Relaxed surfaces of ZnSnV2Ru4 (P4/mmm)

Miller indices refer to the conventional cell with roughly a = 4.3 Å, c = 6.0 Å. A slab's termination, or an adsorbate's site, needn't be the most stable one. Unless it was free, the lattice is the bulk crystal's, which may come from another functional.

A (100) slab (12 Ru, 3 Sn, 6 V and 3 Zn atoms), relaxed in r2SCAN with the first 8 atoms held:
24
Lattice="4.2988 0 0 0 6.0688 0 0 0 25.3069" pbc="T T F"
V 2.149 0 11.579
Ru 0 1.471 11.579
Sn 2.149 3.034 11.579
Ru 0 4.598 11.579
Zn 0 0 13.728
Ru 2.149 1.471 13.728
V 0 3.034 13.728
Ru 2.149 4.598 13.728
Sn 2.149 3.034 6.843
Ru 0 1.507 7.411
Ru 0 4.562 7.411
V 2.149 0 7.511
V 0 3.034 9.299
Ru 2.149 1.512 9.383
Ru 2.149 4.557 9.383
Zn 0 0 9.475
Ru 0 1.447 15.913
Sn 2.149 3.034 15.852
Ru 0 4.622 15.913
V 2.149 0 15.981
V 0 3.034 17.826
Ru 2.149 1.438 17.935
Ru 2.149 4.631 17.935
Zn 0 0 18.292

A (112) slab (20 Ru, 5 Sn, 10 V and 5 Zn atoms), relaxed in r2SCAN:
40
Lattice="6.0794 0 0 0 8.59 0 0 0 23.2154" pbc="T T F"
Sn 3.04 2.141 6.812
Zn 3.04 6.426 7.12
Ru 1.543 4.301 7.438
Ru 4.537 4.301 7.438
Ru 1.566 8.556 7.419
Ru 4.513 8.556 7.419
V 0 6.349 7.518
V 0 2.228 7.555
V 3.04 0 9.324
Ru 1.564 2.175 9.441
Ru 4.515 2.175 9.441
V 3.04 4.252 9.38
Ru 1.531 6.387 9.418
Ru 4.548 6.387 9.418
Zn 0 4.276 9.507
Sn 0 8.58 9.507
Ru 1.53 0.033 11.646
Ru 4.549 0.033 11.646
V 0 2.136 11.608
Zn 3.04 2.136 11.608
Ru 1.53 4.239 11.57
Ru 4.549 4.239 11.57
V 0 6.431 11.608
Sn 3.04 6.431 11.608
Sn 0 4.283 13.708
Zn 0 8.586 13.708
V 3.04 0.02 13.836
Ru 1.564 2.098 13.774
Ru 4.515 2.098 13.774
Ru 1.531 6.475 13.797
Ru 4.548 6.475 13.797
V 3.04 4.272 13.891
V 0 2.045 15.661
V 0 6.514 15.698
Ru 1.566 4.306 15.796
Ru 4.513 4.306 15.796
Ru 1.543 8.561 15.778
Ru 4.537 8.561 15.778
Zn 3.04 6.437 16.095
Sn 3.04 2.131 16.404

A (111) slab (32 Ru, 8 Sn, 16 V and 8 Zn atoms), relaxed in r2SCAN:
64
Lattice="6.0794 0 0 0 13.5749 0 0 0 25.4313" pbc="T T F"
Zn 0 0 7.323
V 3.04 13.26 7.585
Sn 3.04 2.661 8.141
Sn 0 9.314 8.133
Ru 1.465 11.609 8.109
Ru 4.614 11.609 8.109
Ru 1.548 4.835 8.248
Ru 4.532 4.835 8.248
V 0 3.01 8.813
V 3.04 9.594 8.848
Ru 1.549 0.739 9.265
Ru 4.531 0.739 9.265
Ru 1.49 7.428 9.349
Ru 4.59 7.428 9.349
V 3.04 5.425 10.022
V 0 12.196 9.998
Zn 3.04 12.254 10.06
Zn 0 5.457 10.151
Ru 1.484 10.189 10.629
Ru 4.595 10.189 10.629
Ru 1.566 3.395 10.688
Ru 4.513 3.395 10.688
V 0 8.113 11.195
V 3.04 1.399 11.3
Sn 0 1.334 11.362
Sn 3.04 8.091 11.352
Ru 1.516 12.845 12.025
Ru 4.563 12.845 12.025
Ru 1.528 6.033 12.095
Ru 4.551 6.033 12.095
V 0 4.08 12.732
V 3.04 10.837 12.699
Zn 0 10.861 12.68
Zn 3.04 4.056 12.751
Ru 1.512 8.884 13.336
Ru 4.568 8.884 13.336
Ru 1.523 2.073 13.406
Ru 4.556 2.073 13.406
Sn 3.04 0.009 14.069
Sn 0 6.827 14.079
V 0 13.518 14.131
V 3.04 6.804 14.236
Ru 1.473 11.522 14.744
Ru 4.606 11.522 14.744
Ru 1.556 4.729 14.802
Ru 4.524 4.729 14.802
Zn 3.04 9.46 15.281
Zn 0 2.663 15.371
V 3.04 2.722 15.434
V 0 9.492 15.409
Ru 1.55 7.49 16.082
Ru 4.529 7.49 16.082
Ru 1.491 0.603 16.166
Ru 4.588 0.603 16.166
V 0 5.323 16.583
V 3.04 11.907 16.618
Ru 1.492 10.082 17.184
Ru 4.587 10.082 17.184
Ru 1.574 3.309 17.322
Ru 4.505 3.309 17.322
Sn 3.04 5.603 17.299
Sn 0 12.256 17.291
V 0 1.657 17.846
Zn 3.04 1.342 18.108

A (113) slab (56 Ru, 14 Sn, 28 V and 14 Zn atoms), relaxed in r2SCAN:
112
Lattice="6.0794 0 0 0 21.9077 0 0 0 26.3485" pbc="T T F"
Sn 0 21.055 7.069
V 3.04 21.423 7.57
Ru 1.498 1.296 7.84
Ru 4.582 1.296 7.84
Zn 0 3.469 7.905
Zn 3.04 14.38 7.893
Ru 1.652 12.225 8.014
Ru 4.427 12.225 8.014
V 3.04 3.325 8.295
V 0 14.02 8.327
Sn 0 7.709 8.481
Sn 3.04 18.496 8.528
Ru 1.495 5.467 8.643
Ru 4.584 5.467 8.643
Ru 1.526 16.305 8.644
Ru 4.553 16.305 8.644
V 0 18.49 9.134
V 3.04 7.665 9.217
Ru 1.541 9.717 9.45
Ru 4.539 9.717 9.45
Ru 1.523 20.621 9.369
Ru 4.556 20.621 9.369
V 0 0.792 9.757
V 3.04 11.686 9.836
Zn 3.04 0.832 9.879
Zn 0 11.739 9.906
Ru 1.5 2.922 10.149
Ru 4.579 2.922 10.149
Ru 1.538 13.843 10.231
Ru 4.541 13.843 10.231
V 0 5.097 10.511
V 3.04 15.995 10.502
Sn 3.04 5.051 10.705
Sn 0 15.987 10.721
Ru 1.563 18.17 11.024
Ru 4.517 18.17 11.024
Ru 1.47 7.216 11.052
Ru 4.609 7.216 11.052
V 0 9.243 11.374
V 3.04 20.191 11.447
Zn 3.04 9.268 11.513
Zn 0 20.215 11.472
Ru 1.492 0.39 11.863
Ru 4.587 0.39 11.863
Ru 1.528 11.343 11.949
Ru 4.551 11.343 11.949
V 3.04 2.537 12.328
Sn 0 2.559 12.305
V 0 13.465 12.34
Sn 3.04 13.493 12.389
Ru 1.517 4.665 12.81
Ru 4.562 4.665 12.81
Ru 1.518 15.616 12.839
Ru 4.561 15.616 12.839
Zn 0 6.725 13.174
V 3.04 6.725 13.174
V 0 17.678 13.174
Zn 3.04 17.678 13.174
Ru 1.517 8.784 13.538
Ru 4.562 8.784 13.538
Ru 1.518 19.741 13.51
Ru 4.561 19.741 13.51
Sn 0 10.89 14.043
V 3.04 10.913 14.02
V 0 21.892 14.009
Sn 3.04 21.864 13.96
Ru 1.528 2.106 14.399
Ru 4.551 2.106 14.399
Ru 1.492 13.059 14.486
Ru 4.587 13.059 14.486
Zn 3.04 4.181 14.836
Zn 0 15.141 14.876
V 3.04 15.166 14.902
V 0 4.206 14.974
Ru 1.47 6.233 15.297
Ru 4.609 6.233 15.297
Ru 1.563 17.187 15.324
Ru 4.517 17.187 15.324
Sn 3.04 8.398 15.644
Sn 0 19.37 15.628
V 0 8.352 15.838
V 3.04 19.362 15.847
Ru 1.538 21.514 16.118
Ru 4.541 21.514 16.118
Ru 1.5 10.528 16.2
Ru 4.579 10.528 16.2
Zn 0 1.711 16.443
V 3.04 1.763 16.512
Zn 3.04 12.617 16.47
V 0 12.657 16.592
Ru 1.541 3.733 16.899
Ru 4.539 3.733 16.899
Ru 1.523 14.735 16.98
Ru 4.556 14.735 16.98
V 3.04 5.784 17.132
V 0 16.867 17.214
Ru 1.495 7.982 17.705
Ru 4.584 7.982 17.705
Ru 1.526 19.052 17.705
Ru 4.553 19.052 17.705
Sn 3.04 16.861 17.82
Sn 0 5.74 17.867
V 0 21.337 18.021
V 3.04 10.124 18.054
Ru 1.652 1.224 18.334
Ru 4.427 1.224 18.334
Zn 0 9.98 18.443
Ru 1.498 12.153 18.509
Ru 4.582 12.153 18.509
Zn 3.04 20.977 18.456
V 3.04 13.934 18.778
Sn 0 14.302 19.28

A (103) slab (48 Ru, 12 Sn, 24 V and 12 Zn atoms), relaxed in r2SCAN:
96
Lattice="8.5975 0 0 0 14.2528 0 0 0 25.5423" pbc="T T F"
Sn 2.096 13.378 7.186
Zn 0.002 6.258 7.268
Ru 4.314 7.9 7.805
Ru 6.445 1.335 8.043
Ru 2.214 1.677 7.994
Ru 8.596 8.702 8.019
V 2.126 4.419 8.349
V 6.488 4.497 8.36
Ru 2.175 6.783 8.496
Ru 6.442 6.84 8.538
Sn 6.249 9.74 8.642
V 0.017 11.654 8.557
V 4.288 11.914 8.573
Sn 2.347 9.641 8.709
Ru 8.555 14.141 8.747
Ru 4.308 14.248 8.724
Zn 0.002 2.535 8.935
Zn 4.345 2.659 8.889
Ru 8.59 5.021 9.523
Ru 4.321 5.105 9.457
Ru 6.461 12.309 9.613
Ru 2.133 12.252 9.697
V 2.07 0.609 9.944
V 0.015 7.799 9.935
V 4.308 7.849 10.026
V 6.454 0.58 10.097
Ru 2.162 3.222 10.426
Ru 6.451 3.182 10.393
Ru 4.291 10.43 10.518
Ru 8.593 10.357 10.494
Sn 2.15 5.896 10.931
Sn 6.453 5.868 10.958
Zn 4.303 13.014 11.017
Zn 8.588 12.961 11.029
Ru 4.294 1.308 11.336
Ru 6.433 8.534 11.334
Ru 8.589 1.286 11.371
Ru 2.167 8.538 11.367
V 4.291 3.873 11.771
V 6.459 10.956 11.824
V -0.001 3.863 11.871
V 2.132 10.927 11.9
Ru 2.14 13.579 12.325
Ru 0.007 6.481 12.37
Ru 4.292 6.52 12.354
Ru 6.454 13.565 12.351
Sn 2.141 1.923 12.767
Sn 6.44 1.94 12.775
Zn 0.003 9.034 12.766
Zn 4.301 9.081 12.777
Ru 6.439 4.536 13.218
Ru 2.155 4.55 13.192
Ru 4.306 11.634 13.172
Ru 8.591 11.595 13.189
V 6.431 7.188 13.642
V 4.298 -0.001 13.672
V 2.16 7.159 13.718
V 8.59 14.242 13.772
Ru 4.291 2.576 14.172
Ru 8.593 2.554 14.206
Ru 2.135 9.581 14.208
Ru 6.465 9.578 14.175
Zn 0.004 5.102 14.525
Zn 4.289 5.154 14.514
Sn 2.154 12.247 14.584
Sn 6.449 12.219 14.611
Ru 8.59 7.685 15.024
Ru 4.295 7.759 15.048
Ru 6.461 0.64 15.116
Ru 2.152 0.681 15.149
V 2.155 3.282 15.445
V 0.009 10.266 15.516
V 6.369 3.254 15.599
V 4.313 10.317 15.607
Ru 6.431 5.864 15.846
Ru 2.162 5.807 15.929
Ru 4.292 13.094 16.019
Ru 0.022 13.01 16.085
Zn 4.301 1.328 16.607
Zn 0.047 1.203 16.653
Ru 0.009 3.867 16.818
Ru 4.256 3.975 16.796
Sn 6.646 8.474 16.833
Sn 1.95 8.375 16.901
V 8.587 6.201 16.969
V 4.315 6.462 16.985
Ru 2.143 11.275 17.004
Ru 6.473 11.333 17.046
V 2.189 13.618 17.182
V 6.424 13.697 17.193
Ru 6.512 2.185 17.548
Ru 2.146 2.528 17.499
Ru 4.298 9.414 17.523
Ru 0.016 10.215 17.737
Zn 4.301 11.858 18.274
Sn 6.394 4.737 18.357

A (201) slab (48 Ru, 12 Sn, 24 V and 12 Zn atoms), relaxed in r2SCAN:
96
Lattice="8.5975 0 0 0 12.8763 0 0 0 26.7164" pbc="T T F"
Sn 2.141 2.157 7.184
V 4.265 9.196 7.743
Zn 4.297 11.931 7.874
Ru 4.311 3.505 7.99
Ru 8.553 3.484 8.016
Ru 6.395 10.442 8.118
Sn 1.922 7.721 8.218
Ru 2.243 10.38 8.169
Zn 0.002 11.753 8.156
V 2.233 4.901 8.545
V 6.361 4.991 8.628
Ru 2.172 0.062 8.808
Ru 6.396 0.098 8.847
Sn 6.566 7.844 8.779
Ru 8.586 6.178 8.927
Ru 4.251 6.475 8.862
V 4.314 1.522 9.28
V 8.572 1.561 9.305
Ru 6.432 2.932 9.828
Ru 0.083 9.26 9.769
Ru 2.155 2.931 9.899
Ru 4.283 9.33 9.892
V 6.508 10.681 10.346
Zn 4.294 4.336 10.41
V 2.123 10.671 10.431
Zn 8.589 4.24 10.475
Ru 2.146 5.765 10.763
Ru 6.441 5.752 10.809
Ru 0.011 12.078 10.813
Ru 4.317 12.07 10.802
V 0.026 7.233 11.198
Sn 2.174 0.678 11.33
Sn 6.45 0.704 11.341
V 4.272 7.162 11.28
Ru 6.436 8.579 11.737
Ru 2.18 8.574 11.755
Ru 0.019 2.14 11.864
Ru 4.301 2.202 11.877
Zn 0 9.963 12.292
V 2.163 3.602 12.422
V 6.441 3.602 12.393
Zn 4.312 10.014 12.389
Ru -0.001 4.968 12.885
Ru 4.311 4.966 12.882
Ru 2.147 11.377 12.871
Ru 6.466 11.384 12.863
Sn 2.154 6.413 13.343
V 4.307 12.867 13.328
Sn 6.452 6.443 13.373
V 0.008 12.865 13.389
Ru 6.445 1.479 13.845
Ru 0.012 7.89 13.834
Ru 4.298 7.888 13.831
Ru 2.168 1.473 13.853
Zn 0.013 2.843 14.327
V 2.142 9.254 14.323
V 6.462 9.254 14.295
Zn 4.299 2.894 14.425
Ru 0.002 10.654 14.84
Ru 4.318 10.716 14.853
Ru 2.137 4.277 14.979
Ru 6.479 4.283 14.961
V 8.571 5.694 15.436
Sn 2.151 12.152 15.376
Sn 6.473 12.178 15.386
V 4.325 5.623 15.519
Ru 0.018 0.787 15.914
Ru 4.31 0.778 15.903
Ru 2.142 7.104 15.907
Ru 6.445 7.092 15.953
Zn 4.29 8.617 16.242
V 6.422 2.186 16.285
Zn 8.593 8.52 16.307
V 2.209 2.175 16.37
Ru 8.582 3.526 16.825
Ru 6.454 9.926 16.817
Ru 4.381 3.597 16.947
Ru 2.133 9.924 16.888
V 0.015 11.334 17.436
V 4.274 11.295 17.411
Ru 4.287 6.678 17.79
Sn 2.267 5.012 17.938
Ru 8.55 6.382 17.854
Ru 2.098 12.758 17.869
Ru 6.471 12.794 17.909
V 2.062 7.865 18.089
V 6.532 7.956 18.171
Ru 6.542 2.476 18.547
Sn 6.221 5.136 18.498
Zn 4.301 1.103 18.56
Ru 2.097 2.414 18.598
Ru 0.012 9.352 18.727
Ru 4.254 9.372 18.701
Zn 8.596 0.925 18.842
V 8.564 3.661 18.973
Sn 6.44 10.699 19.532
